Relaxed structures from a DFT study of MoO(NH2)Cl adsorbed on Mo/N-terminated β-Mo2N(001)

They can include metastable forms and reference structures, such as a clean host or a free molecule. Learned potentials proposed many of the starting structures, and made any amorphous part.

A slab (ClH2Mo73N37O), relaxed in rev-vdW-DF2 with the first 72 atoms held:
114
Lattice="12.0037 0 0 -3.0009 9.0027 0 0 0 27.5" pbc="T T F"
Mo 1.511 1.5 6
Mo 7.512 1.5 6
Mo -1.49 4.501 6
Mo 4.511 4.501 6
Mo 1.51 7.502 6
Mo 7.512 7.502 6
N 0.01 0 6.094
N 6.012 0 6.094
N 3.011 3.001 6.094
N 9.013 3.001 6.094
N 0.01 6.002 6.094
N 6.012 6.002 6.094
Mo 4.511 1.5 6.189
Mo 10.513 1.5 6.189
Mo 1.511 4.501 6.189
Mo 7.512 4.501 6.189
Mo -1.49 7.502 6.189
Mo 4.511 7.502 6.189
Mo 3.011 0 7.997
Mo 9.013 0 7.997
Mo 0.01 3.001 7.997
Mo 6.012 3.001 7.997
Mo 3.011 6.002 7.997
Mo 9.013 6.002 7.997
N 1.511 1.5 8.091
N 7.512 1.5 8.091
N -1.49 4.501 8.091
N 4.511 4.501 8.091
N 1.51 7.502 8.091
N 7.512 7.502 8.091
Mo 0.01 0 8.185
Mo 6.012 0 8.185
Mo 3.011 3.001 8.185
Mo 9.013 3.001 8.185
Mo 0.01 6.002 8.185
Mo 6.012 6.002 8.185
Mo 4.511 1.5 9.993
Mo 10.513 1.5 9.993
Mo 1.511 4.501 9.993
Mo 7.512 4.501 9.993
Mo -1.49 7.502 9.993
Mo 4.511 7.502 9.993
N 3.011 0 10.088
N 9.013 0 10.088
N 0.01 3.001 10.088
N 6.012 3.001 10.088
N 3.011 6.002 10.088
N 9.013 6.002 10.088
Mo 1.511 1.5 10.182
Mo 7.512 1.5 10.182
Mo -1.49 4.501 10.182
Mo 4.511 4.501 10.182
Mo 1.51 7.502 10.182
Mo 7.512 7.502 10.182
Mo 0.01 0 11.99
Mo 6.012 0 11.99
Mo 3.011 3.001 11.99
Mo 9.013 3.001 11.99
Mo 0.01 6.002 11.99
Mo 6.012 6.002 11.99
N 4.511 1.5 12.084
N 10.513 1.5 12.084
N 1.511 4.501 12.084
N 7.512 4.501 12.084
N -1.49 7.502 12.084
N 4.511 7.502 12.084
Mo 3.011 0 12.178
Mo 9.013 0 12.178
Mo 0.01 3.001 12.178
Mo 6.012 3.001 12.178
Mo 3.011 6.002 12.178
Mo 9.013 6.002 12.178
N 3.004 3.007 14.022
N 6.025 5.993 14.046
N 3.015 8.998 14.04
N 0.012 0.005 14.058
Mo 7.495 1.489 14.128
N 9.014 3 14.056
Mo 4.493 4.49 14.096
N -0.002 6.021 14.051
Mo 1.52 1.525 14.152
Mo 4.519 1.522 14.249
Mo -1.503 4.51 14.16
Mo 1.51 4.53 14.25
Mo 7.554 4.529 14.245
Mo 1.521 7.526 14.156
Mo 7.519 7.494 14.162
Mo 10.511 1.496 14.264
Mo -1.526 7.474 14.253
Mo 4.519 7.48 14.256
Mo 9.031 0 15.975
Mo -0.009 2.992 15.979
Mo 0.013 5.955 16.041
Mo 3.027 5.993 15.972
Mo 6.029 6.015 16.04
Mo 9.019 6.002 15.982
Mo 3.063 0.034 16.11
Mo 5.995 0.039 16.116
Mo 5.951 2.901 16.106
Mo 3.026 2.988 16.127
Mo 9.047 3.013 16.054
Mo 8.974 8.985 16.052
N 7.584 1.496 16.237
N 4.534 4.535 16.228
N 1.44 1.503 16.277
N 1.524 7.441 16.264
N -1.494 4.513 16.357
N 7.52 7.482 16.357
Mo 4.474 1.665 17.961
O 3.235 2.966 18.17
N 0.194 8.982 18.223
Cl 6.219 0.02 18.618
H 0.584 8.123 18.625
H 2.352 0.247 18.742

A slab (ClH2Mo73N37O), relaxed in rev-vdW-DF2 with the first 72 atoms held:
114
Lattice="12.0037 0 0 -3.0009 9.0027 0 0 0 27.5" pbc="T T F"
Mo 1.511 1.5 6
Mo 7.512 1.5 6
Mo -1.49 4.501 6
Mo 4.511 4.501 6
Mo 1.51 7.502 6
Mo 7.512 7.502 6
N 0.01 0 6.094
N 6.012 0 6.094
N 3.011 3.001 6.094
N 9.013 3.001 6.094
N 0.01 6.002 6.094
N 6.012 6.002 6.094
Mo 4.511 1.5 6.189
Mo 10.513 1.5 6.189
Mo 1.511 4.501 6.189
Mo 7.512 4.501 6.189
Mo -1.49 7.502 6.189
Mo 4.511 7.502 6.189
Mo 3.011 0 7.997
Mo 9.013 0 7.997
Mo 0.01 3.001 7.997
Mo 6.012 3.001 7.997
Mo 3.011 6.002 7.997
Mo 9.013 6.002 7.997
N 1.511 1.5 8.091
N 7.512 1.5 8.091
N -1.49 4.501 8.091
N 4.511 4.501 8.091
N 1.51 7.502 8.091
N 7.512 7.502 8.091
Mo 0.01 0 8.185
Mo 6.012 0 8.185
Mo 3.011 3.001 8.185
Mo 9.013 3.001 8.185
Mo 0.01 6.002 8.185
Mo 6.012 6.002 8.185
Mo 4.511 1.5 9.993
Mo 10.513 1.5 9.993
Mo 1.511 4.501 9.993
Mo 7.512 4.501 9.993
Mo -1.49 7.502 9.993
Mo 4.511 7.502 9.993
N 3.011 0 10.088
N 9.013 0 10.088
N 0.01 3.001 10.088
N 6.012 3.001 10.088
N 3.011 6.002 10.088
N 9.013 6.002 10.088
Mo 1.511 1.5 10.182
Mo 7.512 1.5 10.182
Mo -1.49 4.501 10.182
Mo 4.511 4.501 10.182
Mo 1.51 7.502 10.182
Mo 7.512 7.502 10.182
Mo 0.01 0 11.99
Mo 6.012 0 11.99
Mo 3.011 3.001 11.99
Mo 9.013 3.001 11.99
Mo 0.01 6.002 11.99
Mo 6.012 6.002 11.99
N 4.511 1.5 12.084
N 10.513 1.5 12.084
N 1.511 4.501 12.084
N 7.512 4.501 12.084
N -1.49 7.502 12.084
N 4.511 7.502 12.084
Mo 3.011 0 12.178
Mo 9.013 0 12.178
Mo 0.01 3.001 12.178
Mo 6.012 3.001 12.178
Mo 3.011 6.002 12.178
Mo 9.013 6.002 12.178
N 5.997 0.014 14.048
N 3.007 3.002 14.049
N 9.021 2.989 14.05
Mo 7.538 1.508 14.119
Mo 4.51 4.535 14.124
Mo 10.504 4.483 14.13
N 0.007 5.997 14.053
N 6.008 6.007 14.052
N -2.978 8.978 14.051
Mo 1.519 1.498 14.157
Mo 4.46 1.459 14.247
Mo 10.524 1.473 14.246
Mo 7.508 4.498 14.249
Mo 1.491 7.515 14.154
Mo 4.519 7.524 14.249
Mo 7.493 7.483 14.169
Mo 1.505 4.493 14.259
Mo -1.448 7.533 14.258
Mo 0.02 0.041 16.036
Mo 3.007 0.003 15.979
Mo 0.014 3.009 15.976
Mo 2.982 2.999 16.04
Mo 5.981 3.002 16.041
Mo 0.08 6.026 16.047
Mo 3.014 6 15.973
Mo 3.02 8.954 16.035
Mo 6.004 8.993 15.975
Mo 8.961 3.043 16.13
Mo 6.116 5.966 16.137
Mo 9.014 5.995 16.063
N 7.515 1.442 16.233
N -1.411 4.515 16.226
N 4.455 4.543 16.243
N 7.521 7.571 16.31
N 1.522 1.5 16.351
N 1.515 7.527 16.352
Mo 7.45 4.412 17.819
O 6.109 3.196 18.048
N 8.856 5.97 18.227
Cl 9.401 2.873 18.595
H 8.551 6.88 18.579
H 9.704 5.69 18.731

A slab (ClH2Mo73N37O), relaxed in rev-vdW-DF2 with the first 72 atoms held:
114
Lattice="12.0037 0 0 -3.0009 9.0027 0 0 0 27.5" pbc="T T F"
Mo 1.511 1.5 6
Mo 7.512 1.5 6
Mo -1.49 4.501 6
Mo 4.511 4.501 6
Mo 1.51 7.502 6
Mo 7.512 7.502 6
N 0.01 0 6.094
N 6.012 0 6.094
N 3.011 3.001 6.094
N 9.013 3.001 6.094
N 0.01 6.002 6.094
N 6.012 6.002 6.094
Mo 4.511 1.5 6.189
Mo 10.513 1.5 6.189
Mo 1.511 4.501 6.189
Mo 7.512 4.501 6.189
Mo -1.49 7.502 6.189
Mo 4.511 7.502 6.189
Mo 3.011 0 7.997
Mo 9.013 0 7.997
Mo 0.01 3.001 7.997
Mo 6.012 3.001 7.997
Mo 3.011 6.002 7.997
Mo 9.013 6.002 7.997
N 1.511 1.5 8.091
N 7.512 1.5 8.091
N -1.49 4.501 8.091
N 4.511 4.501 8.091
N 1.51 7.502 8.091
N 7.512 7.502 8.091
Mo 0.01 0 8.185
Mo 6.012 0 8.185
Mo 3.011 3.001 8.185
Mo 9.013 3.001 8.185
Mo 0.01 6.002 8.185
Mo 6.012 6.002 8.185
Mo 4.511 1.5 9.993
Mo 10.513 1.5 9.993
Mo 1.511 4.501 9.993
Mo 7.512 4.501 9.993
Mo -1.49 7.502 9.993
Mo 4.511 7.502 9.993
N 3.011 0 10.088
N 9.013 0 10.088
N 0.01 3.001 10.088
N 6.012 3.001 10.088
N 3.011 6.002 10.088
N 9.013 6.002 10.088
Mo 1.511 1.5 10.182
Mo 7.512 1.5 10.182
Mo -1.49 4.501 10.182
Mo 4.511 4.501 10.182
Mo 1.51 7.502 10.182
Mo 7.512 7.502 10.182
Mo 0.01 0 11.99
Mo 6.012 0 11.99
Mo 3.011 3.001 11.99
Mo 9.013 3.001 11.99
Mo 0.01 6.002 11.99
Mo 6.012 6.002 11.99
N 4.511 1.5 12.084
N 10.513 1.5 12.084
N 1.511 4.501 12.084
N 7.512 4.501 12.084
N -1.49 7.502 12.084
N 4.511 7.502 12.084
Mo 3.011 0 12.178
Mo 9.013 0 12.178
Mo 0.01 3.001 12.178
Mo 6.012 3.001 12.178
Mo 3.011 6.002 12.178
Mo 9.013 6.002 12.178
N 3.013 2.997 14.049
N 9.014 3.005 14.019
N -2.983 8.994 14.02
N 6.019 -0.001 14.057
Mo 1.52 1.474 14.066
Mo 10.487 4.49 14.131
N 0.024 5.987 14.054
N 6 6.012 14.056
Mo 7.518 7.537 14.149
Mo 7.544 1.516 14.153
Mo 4.49 4.511 14.164
Mo 1.566 4.553 14.238
Mo 1.52 7.496 14.166
Mo 4.508 1.492 14.26
Mo 10.507 1.482 14.269
Mo 7.513 4.522 14.257
Mo -1.484 7.485 14.252
Mo 4.485 7.485 14.258
Mo 3.006 0.013 15.969
Mo 3.054 3.027 16.049
Mo 5.98 3.003 15.968
Mo 0.026 6.04 16.048
Mo 2.998 6.001 15.98
Mo 6.029 5.961 16.044
Mo 9.01 6.005 15.971
Mo 5.976 0.008 16.051
Mo 9.022 0.042 16.104
Mo -0.063 2.917 16.13
Mo 9.059 2.984 16.136
Mo 8.995 8.97 16.137
N 1.562 1.51 16.185
N 7.444 1.546 16.255
N -1.483 4.58 16.259
N 7.494 7.452 16.276
N 4.504 4.532 16.36
N 1.521 7.511 16.356
Mo 10.729 1.596 17.878
O -0.051 0.247 18.13
N 9.218 3.052 18.302
H 9.479 3.982 18.642
Cl 5.762 8.946 18.551
H 8.403 2.73 18.832

A slab (ClH2Mo73N37O), relaxed in rev-vdW-DF2 with the first 72 atoms held:
114
Lattice="12.0037 0 0 -3.0009 9.0027 0 0 0 27.5" pbc="T T F"
Mo 1.511 1.5 6
Mo 7.512 1.5 6
Mo -1.49 4.501 6
Mo 4.511 4.501 6
Mo 1.51 7.502 6
Mo 7.512 7.502 6
N 0.01 0 6.094
N 6.012 0 6.094
N 3.011 3.001 6.094
N 9.013 3.001 6.094
N 0.01 6.002 6.094
N 6.012 6.002 6.094
Mo 4.511 1.5 6.189
Mo 10.513 1.5 6.189
Mo 1.511 4.501 6.189
Mo 7.512 4.501 6.189
Mo -1.49 7.502 6.189
Mo 4.511 7.502 6.189
Mo 3.011 0 7.997
Mo 9.013 0 7.997
Mo 0.01 3.001 7.997
Mo 6.012 3.001 7.997
Mo 3.011 6.002 7.997
Mo 9.013 6.002 7.997
N 1.511 1.5 8.091
N 7.512 1.5 8.091
N -1.49 4.501 8.091
N 4.511 4.501 8.091
N 1.51 7.502 8.091
N 7.512 7.502 8.091
Mo 0.01 0 8.185
Mo 6.012 0 8.185
Mo 3.011 3.001 8.185
Mo 9.013 3.001 8.185
Mo 0.01 6.002 8.185
Mo 6.012 6.002 8.185
Mo 4.511 1.5 9.993
Mo 10.513 1.5 9.993
Mo 1.511 4.501 9.993
Mo 7.512 4.501 9.993
Mo -1.49 7.502 9.993
Mo 4.511 7.502 9.993
N 3.011 0 10.088
N 9.013 0 10.088
N 0.01 3.001 10.088
N 6.012 3.001 10.088
N 3.011 6.002 10.088
N 9.013 6.002 10.088
Mo 1.511 1.5 10.182
Mo 7.512 1.5 10.182
Mo -1.49 4.501 10.182
Mo 4.511 4.501 10.182
Mo 1.51 7.502 10.182
Mo 7.512 7.502 10.182
Mo 0.01 0 11.99
Mo 6.012 0 11.99
Mo 3.011 3.001 11.99
Mo 9.013 3.001 11.99
Mo 0.01 6.002 11.99
Mo 6.012 6.002 11.99
N 4.511 1.5 12.084
N 10.513 1.5 12.084
N 1.511 4.501 12.084
N 7.512 4.501 12.084
N -1.49 7.502 12.084
N 4.511 7.502 12.084
Mo 3.011 0 12.178
Mo 9.013 0 12.178
Mo 0.01 3.001 12.178
Mo 6.012 3.001 12.178
Mo 3.011 6.002 12.178
Mo 9.013 6.002 12.178
N 0.009 0.002 14.031
N 9.001 3.014 14.049
N 0.016 5.99 14.047
Mo 1.508 1.467 14.143
N 3.027 2.987 14.053
Mo -1.477 4.51 14.134
N 6.015 6.005 14.054
Mo 1.493 7.493 14.135
Mo 7.524 7.527 14.148
N 3.013 8.998 14.055
Mo 7.496 1.513 14.156
Mo 4.515 4.497 14.165
Mo 7.466 4.466 14.246
Mo -1.47 7.525 14.234
Mo 4.543 1.521 14.251
Mo 10.513 1.517 14.251
Mo 1.518 4.476 14.251
Mo 4.509 7.496 14.264
Mo 8.987 0.005 15.97
Mo 0.01 2.996 15.964
Mo 3.03 3.016 16.049
Mo 6.008 3.003 15.982
Mo 9.013 2.966 16.04
Mo 3.016 6.001 15.973
Mo 5.992 5.99 16.048
Mo 6.034 0.015 16.052
Mo 9.034 6.038 16.077
Mo 0.003 6.052 16.115
Mo -0.058 8.924 16.065
Mo -2.925 8.977 16.143
N -1.477 4.447 16.243
N 1.573 7.513 16.249
N 1.532 1.545 16.268
N 7.498 1.521 16.347
N 7.44 7.543 16.26
N 4.519 4.499 16.352
O 9.083 6.139 18.091
Mo -1.589 7.358 18.057
N 0.201 0.043 18.294
H 0.64 0.909 18.62
Cl 0.273 5.992 18.642
H 8.367 8.866 18.86

A slab (ClH2Mo73N37O), relaxed in rev-vdW-DF2 with the first 72 atoms held:
114
Lattice="12.0037 0 0 -3.0009 9.0027 0 0 0 27.5" pbc="T T F"
Mo 1.511 1.5 6
Mo 7.512 1.5 6
Mo -1.49 4.501 6
Mo 4.511 4.501 6
Mo 1.51 7.502 6
Mo 7.512 7.502 6
N 0.01 0 6.094
N 6.012 0 6.094
N 3.011 3.001 6.094
N 9.013 3.001 6.094
N 0.01 6.002 6.094
N 6.012 6.002 6.094
Mo 4.511 1.5 6.189
Mo 10.513 1.5 6.189
Mo 1.511 4.501 6.189
Mo 7.512 4.501 6.189
Mo -1.49 7.502 6.189
Mo 4.511 7.502 6.189
Mo 3.011 0 7.997
Mo 9.013 0 7.997
Mo 0.01 3.001 7.997
Mo 6.012 3.001 7.997
Mo 3.011 6.002 7.997
Mo 9.013 6.002 7.997
N 1.511 1.5 8.091
N 7.512 1.5 8.091
N -1.49 4.501 8.091
N 4.511 4.501 8.091
N 1.51 7.502 8.091
N 7.512 7.502 8.091
Mo 0.01 0 8.185
Mo 6.012 0 8.185
Mo 3.011 3.001 8.185
Mo 9.013 3.001 8.185
Mo 0.01 6.002 8.185
Mo 6.012 6.002 8.185
Mo 4.511 1.5 9.993
Mo 10.513 1.5 9.993
Mo 1.511 4.501 9.993
Mo 7.512 4.501 9.993
Mo -1.49 7.502 9.993
Mo 4.511 7.502 9.993
N 3.011 0 10.088
N 9.013 0 10.088
N 0.01 3.001 10.088
N 6.012 3.001 10.088
N 3.011 6.002 10.088
N 9.013 6.002 10.088
Mo 1.511 1.5 10.182
Mo 7.512 1.5 10.182
Mo -1.49 4.501 10.182
Mo 4.511 4.501 10.182
Mo 1.51 7.502 10.182
Mo 7.512 7.502 10.182
Mo 0.01 0 11.99
Mo 6.012 0 11.99
Mo 3.011 3.001 11.99
Mo 9.013 3.001 11.99
Mo 0.01 6.002 11.99
Mo 6.012 6.002 11.99
N 4.511 1.5 12.084
N 10.513 1.5 12.084
N 1.511 4.501 12.084
N 7.512 4.501 12.084
N -1.49 7.502 12.084
N 4.511 7.502 12.084
Mo 3.011 0 12.178
Mo 9.013 0 12.178
Mo 0.01 3.001 12.178
Mo 6.012 3.001 12.178
Mo 3.011 6.002 12.178
Mo 9.013 6.002 12.178
N 9.017 2.993 14.03
N 0.009 6.001 14.047
N 6.008 6.008 14.025
N 5.997 0.004 14.058
N 3.012 3.003 14.062
Mo -1.481 4.479 14.065
Mo 7.479 7.505 14.126
N -2.984 8.993 14.055
Mo 1.52 1.49 14.166
Mo 7.514 1.531 14.157
Mo 4.54 4.515 14.16
Mo 7.486 4.472 14.248
Mo 1.495 7.508 14.168
Mo -1.428 7.562 14.233
Mo 4.487 1.49 14.259
Mo 10.498 1.493 14.266
Mo 1.507 4.497 14.262
Mo 4.52 7.524 14.268
Mo 0.029 0.037 16.048
Mo 0.015 3.008 15.963
Mo 6.036 3.046 16.027
Mo 0.053 6.027 16.045
Mo 2.993 5.999 15.967
Mo 0.007 9 15.985
Mo 3.02 8.992 16.047
Mo 6.008 8.999 15.977
Mo 2.978 3 16.057
Mo 6.053 5.929 16.148
Mo 8.961 5.932 16.088
Mo 8.941 3.007 16.151
N -1.425 4.492 16.176
N 7.483 1.476 16.3
N 4.468 4.499 16.284
N 7.507 7.58 16.255
N 1.527 1.494 16.355
N 1.521 7.525 16.354
Mo 7.933 4.915 18.035
O 8.758 3.284 18.135
N 6.059 5.896 18.291
H 5.291 5.354 18.697
H 6.151 6.767 18.826
Cl 8.669 6.266 19.79
